Relaxed structures: C2/c Ta2O5(100) on F-43m ZnTe(110)

4 cells of Ta2O5(100) on 4 of ZnTe(110), with [011] along [1-1-2]; the film is strained by +2.3% and −4.0% in the plane and +0.6% along its normal. The learned potential PET-MAD placed the film on the substrate, for up to three pairs of terminations. DFT then relaxed up to 6 Å on each side of the interface, with the rest of the substrate held and the rest of the film rigid, and the same atoms of each slab alone.

The interface (120 O, 48 Ta, 36 Te and 36 Zn atoms), relaxed in r2SCAN+rVV10:
240
Lattice="4.303 6.0853 0 -12.909 6.0853 0 0 0 51.2" pbc="T T F"
Te -6.458 4.4 6.84
Te -2.155 4.4 6.84
Te 2.148 4.4 6.84
Te -6.458 10.485 6.84
Zn -8.611 5.62 7.568
Zn -4.308 5.62 7.568
Zn -0.005 5.62 7.568
Zn -8.611 11.705 7.568
Zn -6.456 3.059 9.101
Zn -2.153 3.059 9.101
Zn 2.15 3.059 9.101
Zn -6.456 9.144 9.101
Te -0.003 1.528 9.205
Te -8.609 7.613 9.205
Te -4.306 7.614 9.205
Te -0.003 7.614 9.205
Te -6.454 4.547 11.309
Te -2.151 4.547 11.309
Te 2.152 4.547 11.309
Te -6.454 10.633 11.309
Zn -8.605 6.075 11.352
Zn -4.302 6.075 11.352
Zn 0.001 6.075 11.352
Zn -8.605 12.16 11.352
Te 0 1.521 13.475
Zn -6.454 3.043 13.475
Zn -2.151 3.043 13.475
Zn 2.152 3.043 13.475
Te -8.606 7.607 13.475
Te -4.303 7.607 13.475
Te 0 7.607 13.475
Zn -6.455 9.128 13.475
Zn 0 0 15.626
Te -6.455 4.564 15.626
Te -2.152 4.564 15.626
Te 2.151 4.564 15.626
Zn -8.606 6.085 15.626
Zn -4.303 6.085 15.626
Zn 0 6.085 15.626
Te -6.455 10.649 15.626
Te 0 1.521 17.778
Zn -6.454 3.043 17.778
Zn -2.151 3.043 17.778
Zn 2.152 3.043 17.778
Te -8.606 7.607 17.778
Te -4.303 7.607 17.778
Te 0 7.607 17.778
Zn -6.455 9.128 17.778
Zn 0.012 0.052 19.935
Te -6.509 4.594 19.897
Te -2.158 4.569 19.931
Zn 0.046 6.015 19.861
Zn -4.324 6.077 19.949
Te -6.479 10.656 19.907
Te 2.22 4.544 19.964
Zn -8.658 6.142 20.002
Te -0.018 7.658 21.908
Zn -2.24 9.024 21.908
Te 0.037 1.738 22.01
Zn -6.5 9.085 22.001
Te -4.379 7.547 22.135
Zn -2.223 3.153 22.17
Zn -10.617 9.166 22.204
Te -8.598 7.491 22.286
Zn -8.423 11.928 23.592
Zn -0.151 5.868 23.72
Te -6.325 4.16 24.197
Te 2.179 4.884 24.177
Te -6.475 10.422 24.206
Te -2.307 4.603 24.347
Zn -8.47 5.577 24.285
Zn -4.525 6.039 24.335
O -5.102 6.592 26.228
O -7.969 5.89 26.312
O -2.431 7.122 26.506
O -4.197 2.052 26.628
O -1.438 2.337 26.584
O -8.952 9.804 26.564
O 1.018 3.407 26.65
O -10.587 5.155 27.019
Ta 2.357 4.618 27.218
Ta -6.267 5.024 27.178
Ta -2.843 3.373 27.299
Ta -4.024 7.837 27.32
O -7.278 3.441 27.368
O -4.528 4.411 27.41
O 0.95 5.879 27.45
O 3.779 6.153 27.418
Ta -0.795 6.67 27.443
O -5.63 8.798 27.427
Ta 0.189 1.821 27.487
Ta -7.293 9.75 27.501
O -1.693 4.878 27.582
Ta -9.241 6.524 27.642
O -10.816 7.53 27.614
O -8.051 7.913 28.008
O -6.523 5.55 28.996
O -2.898 2.722 29.105
O 2.452 4.141 29.096
O -3.98 7.199 29.093
O -0.122 2.511 29.192
O -1.11 7.216 29.207
O -9.212 5.622 29.309
O -7.603 10.284 29.288
O 0.292 5.246 30.447
O -11.555 6.763 30.446
O -5.085 3.776 30.453
O -2.546 5.034 30.504
O 2.808 6.517 30.497
O -9.059 8.066 30.548
O -6.152 8.304 30.456
O -3.583 9.562 30.475
Ta 2.017 4.703 30.838
Ta -6.666 4.808 30.804
Ta -0.229 1.692 30.923
Ta -3.371 3.228 30.861
Ta -1.266 6.288 30.902
Ta -4.436 7.78 30.872
Ta -7.759 9.304 30.908
Ta -9.86 6.25 30.956
O -1.493 2.961 31.738
O 1.345 3.058 31.719
O -7.915 6.006 31.748
O -5.103 6.121 31.692
O -2.564 7.518 31.741
O 0.279 7.645 31.712
O -9.027 10.566 31.751
O -6.192 10.666 31.754
O 0.094 0.974 32.82
O -6.36 4.016 32.82
O -3.528 4.118 32.802
O -0.981 5.538 32.82
O 1.851 5.64 32.802
O -9.982 7.161 32.802
O -7.436 8.581 32.82
O -4.604 8.682 32.802
Ta -4.798 5.353 33.647
Ta 0.58 6.874 33.647
Ta -11.253 8.396 33.647
Ta -5.874 9.917 33.647
Ta -1.627 3.859 33.66
Ta 3.751 5.38 33.66
Ta -8.082 6.901 33.66
Ta -2.703 8.423 33.66
O -2.443 2.056 34.032
O -8.898 5.098 34.032
O -3.519 6.62 34.032
O -9.973 9.662 34.032
O 0.094 3.372 34.076
O -6.361 6.415 34.076
O -0.982 7.936 34.076
O -7.436 10.979 34.076
O -2.117 4.413 35.403
O -4.979 4.519 35.378
O 3.262 5.934 35.403
O 0.4 6.04 35.378
O -8.571 7.455 35.403
O -11.433 7.562 35.378
O -3.193 8.977 35.403
O -6.055 9.083 35.378
O -3.59 2.314 36.749
O -0.746 2.512 36.703
O 1.789 3.835 36.749
O -10.044 5.356 36.749
O -7.201 5.555 36.703
O -4.665 6.878 36.749
O -1.822 7.076 36.703
O -8.276 10.119 36.703
Ta 0.976 2.03 37.119
Ta -2.306 3.577 37.132
Ta -5.479 5.073 37.119
Ta 3.073 5.098 37.132
Ta -8.761 6.619 37.132
Ta -0.1 6.595 37.119
Ta -3.382 8.141 37.132
Ta -6.554 9.637 37.119
O -6.12 3.393 37.958
O -3.575 4.815 37.977
O -0.741 4.914 37.958
O 1.804 6.336 37.977
O -12.574 6.436 37.958
O -10.029 7.858 37.977
O -7.195 7.957 37.958
O -4.651 9.379 37.977
O 0.842 2.92 39.038
O -5.613 5.963 39.038
O -0.234 7.484 39.038
O -6.688 10.527 39.038
O -1.991 2.818 39.056
O -8.445 5.861 39.056
O -3.066 7.382 39.056
O -9.521 10.425 39.056
Ta -0.42 4.169 39.889
Ta -3.712 5.717 39.89
Ta -6.875 7.212 39.889
Ta 1.666 7.238 39.89
Ta -1.496 8.733 39.889
Ta -10.167 8.759 39.89
Ta -4.788 10.281 39.89
Ta -7.95 11.776 39.889
O -0.929 0.63 40.331
O -7.384 3.672 40.331
O -4.536 3.916 40.277
O -2.005 5.194 40.331
O 0.843 5.437 40.277
O -10.99 6.959 40.277
O -8.46 8.236 40.331
O -5.611 8.48 40.277
O -3.135 1.733 41.625
O -0.559 3.315 41.603
O 2.244 3.255 41.625
O -9.589 4.776 41.625
O -4.21 6.297 41.625
O -7.013 6.358 41.603
O -1.635 7.879 41.603
O -8.089 10.922 41.603
O -5.351 4.075 43.283
O 0.028 5.596 43.283
O -11.805 7.118 43.283
O -6.426 8.639 43.283
Ta -0.809 3.873 43.385
O -2.613 4.538 43.361
Ta -4.133 5.67 43.411
O 2.766 6.06 43.361
Ta -7.263 6.915 43.385
Ta 1.245 7.191 43.411
O -9.067 7.581 43.361
Ta -1.885 8.437 43.385
Ta -10.588 8.713 43.411
O -3.689 9.103 43.361
Ta -5.209 10.234 43.411
Ta -8.339 11.479 43.385
O -1.8 2.346 44.161
O -8.255 5.389 44.161
O -2.876 6.91 44.161
O -9.331 9.953 44.161
O 0.799 3.36 44.34
O -5.655 6.403 44.34
O -0.277 7.924 44.34
O -6.731 10.967 44.34

The strained slab of C2/c Ta2O5(100) alone (120 O and 48 Ta atoms), relaxed in r2SCAN+rVV10:
168
Lattice="4.303 6.0853 0 -12.909 6.0853 0 0 0 32" pbc="T T F"
O -1.471 2.483 7.058
O -7.925 5.526 7.058
O -2.547 7.047 7.058
O -9.001 10.09 7.058
O -4.249 2.034 7.233
O 1.13 3.555 7.233
O -10.703 5.076 7.233
O -5.324 6.597 7.233
Ta 0.185 2.066 7.994
Ta -2.934 3.302 7.991
Ta 2.445 4.824 7.991
Ta -6.27 5.109 7.994
Ta -9.388 6.345 7.991
Ta -0.891 6.63 7.994
Ta -4.009 7.867 7.991
Ta -7.346 9.672 7.994
O -4.507 4.373 8.068
O -1.754 4.844 8.122
O 0.872 5.895 8.068
O 3.624 6.366 8.122
O -10.962 7.416 8.068
O -8.209 7.887 8.122
O -5.583 8.938 8.068
O -2.83 9.408 8.123
O -2.879 2.635 9.764
O -0.081 2.596 9.782
O 2.5 4.157 9.764
O -6.536 5.639 9.782
O -9.334 5.678 9.764
O -3.955 7.2 9.764
O -1.157 7.16 9.782
O -7.611 10.203 9.782
O -5.078 3.749 11.066
O -2.544 5.021 11.113
O 0.3 5.27 11.066
O 2.835 6.542 11.113
O -11.533 6.792 11.066
O -8.998 8.064 11.113
O -6.154 8.313 11.066
O -3.62 9.585 11.112
Ta -0.203 1.733 11.493
Ta -3.365 3.222 11.498
Ta 2.014 4.743 11.498
Ta -6.657 4.775 11.493
Ta -9.82 6.265 11.498
Ta -1.279 6.297 11.493
Ta -4.441 7.786 11.498
Ta -7.733 9.339 11.493
O 1.356 3.08 12.332
O -5.098 6.123 12.332
O 0.28 7.644 12.332
O -6.174 10.687 12.332
O -1.478 2.968 12.356
O -7.932 6.011 12.356
O -2.554 7.532 12.356
O -9.008 10.575 12.356
O 0.102 0.984 13.43
O -6.353 4.027 13.43
O -3.52 4.128 13.412
O -0.974 5.548 13.43
O 1.859 5.65 13.412
O -9.975 7.171 13.412
O -7.428 8.591 13.43
O -4.596 8.693 13.412
Ta -1.62 3.869 14.27
Ta -4.791 5.363 14.257
Ta 3.759 5.39 14.27
Ta -8.074 6.912 14.27
Ta 0.588 6.884 14.257
Ta -11.245 8.406 14.257
Ta -2.696 8.433 14.27
Ta -5.867 9.927 14.257
O -2.436 2.066 14.642
O -8.89 5.109 14.642
O -3.511 6.63 14.642
O -9.966 9.672 14.642
O 0.101 3.382 14.686
O -6.353 6.425 14.686
O -0.974 7.946 14.686
O -7.429 10.989 14.686
O -2.109 4.423 16.013
O -4.971 4.529 15.988
O 3.269 5.944 16.013
O 0.408 6.051 15.988
O -8.564 7.465 16.013
O -11.426 7.572 15.988
O -3.185 8.987 16.013
O -6.047 9.093 15.988
O -0.739 2.522 17.313
O -7.193 5.565 17.313
O -1.814 7.086 17.313
O -8.269 10.129 17.313
O -3.582 2.324 17.359
O 1.797 3.845 17.359
O -10.037 5.367 17.359
O -4.658 6.888 17.359
Ta 0.984 2.041 17.729
Ta -2.298 3.587 17.741
Ta -5.471 5.083 17.729
Ta 3.08 5.108 17.741
Ta -8.753 6.63 17.741
Ta -0.092 6.605 17.729
Ta -3.374 8.151 17.741
Ta -6.547 9.647 17.729
O -6.112 3.403 18.568
O -3.567 4.825 18.587
O -0.733 4.924 18.568
O 1.812 6.347 18.587
O -12.566 6.446 18.568
O -10.022 7.868 18.587
O -7.188 7.967 18.568
O -4.643 9.389 18.587
O 0.85 2.93 19.648
O -5.605 5.973 19.648
O -0.226 7.494 19.648
O -6.681 10.537 19.648
O -1.983 2.828 19.666
O -8.437 5.871 19.666
O -3.059 7.392 19.666
O -9.513 10.435 19.666
Ta -0.413 4.179 20.499
Ta -3.705 5.727 20.5
Ta -6.867 7.222 20.499
Ta 1.674 7.248 20.5
Ta -1.489 8.743 20.499
Ta -10.159 8.769 20.5
Ta -4.781 10.291 20.5
Ta -7.943 11.786 20.499
O -0.922 0.64 20.941
O -7.376 3.682 20.941
O -4.528 3.926 20.887
O -1.998 5.204 20.941
O 0.851 5.448 20.887
O -10.982 6.969 20.887
O -8.452 8.246 20.941
O -5.604 8.49 20.887
O -3.127 1.743 22.235
O -0.551 3.325 22.213
O 2.252 3.265 22.235
O -9.581 4.786 22.235
O -4.203 6.308 22.235
O -7.006 6.368 22.213
O -1.627 7.889 22.213
O -8.082 10.932 22.213
O -5.343 4.085 23.893
O 0.036 5.606 23.893
O -11.798 7.128 23.893
O -6.419 8.649 23.893
Ta -0.801 3.883 23.995
O -2.605 4.549 23.971
Ta -4.126 5.68 24.021
O 2.774 6.07 23.971
Ta -7.256 6.926 23.995
Ta 1.253 7.201 24.021
O -9.06 7.591 23.971
Ta -1.877 8.447 23.995
Ta -10.58 8.723 24.021
O -3.681 9.113 23.971
Ta -5.202 10.244 24.021
Ta -8.332 11.49 23.995
O -1.793 2.357 24.771
O -8.247 5.399 24.771
O -2.869 6.92 24.771
O -9.323 9.963 24.771
O 0.807 3.37 24.95
O -5.648 6.413 24.95
O -0.269 7.934 24.95
O -6.723 10.977 24.95
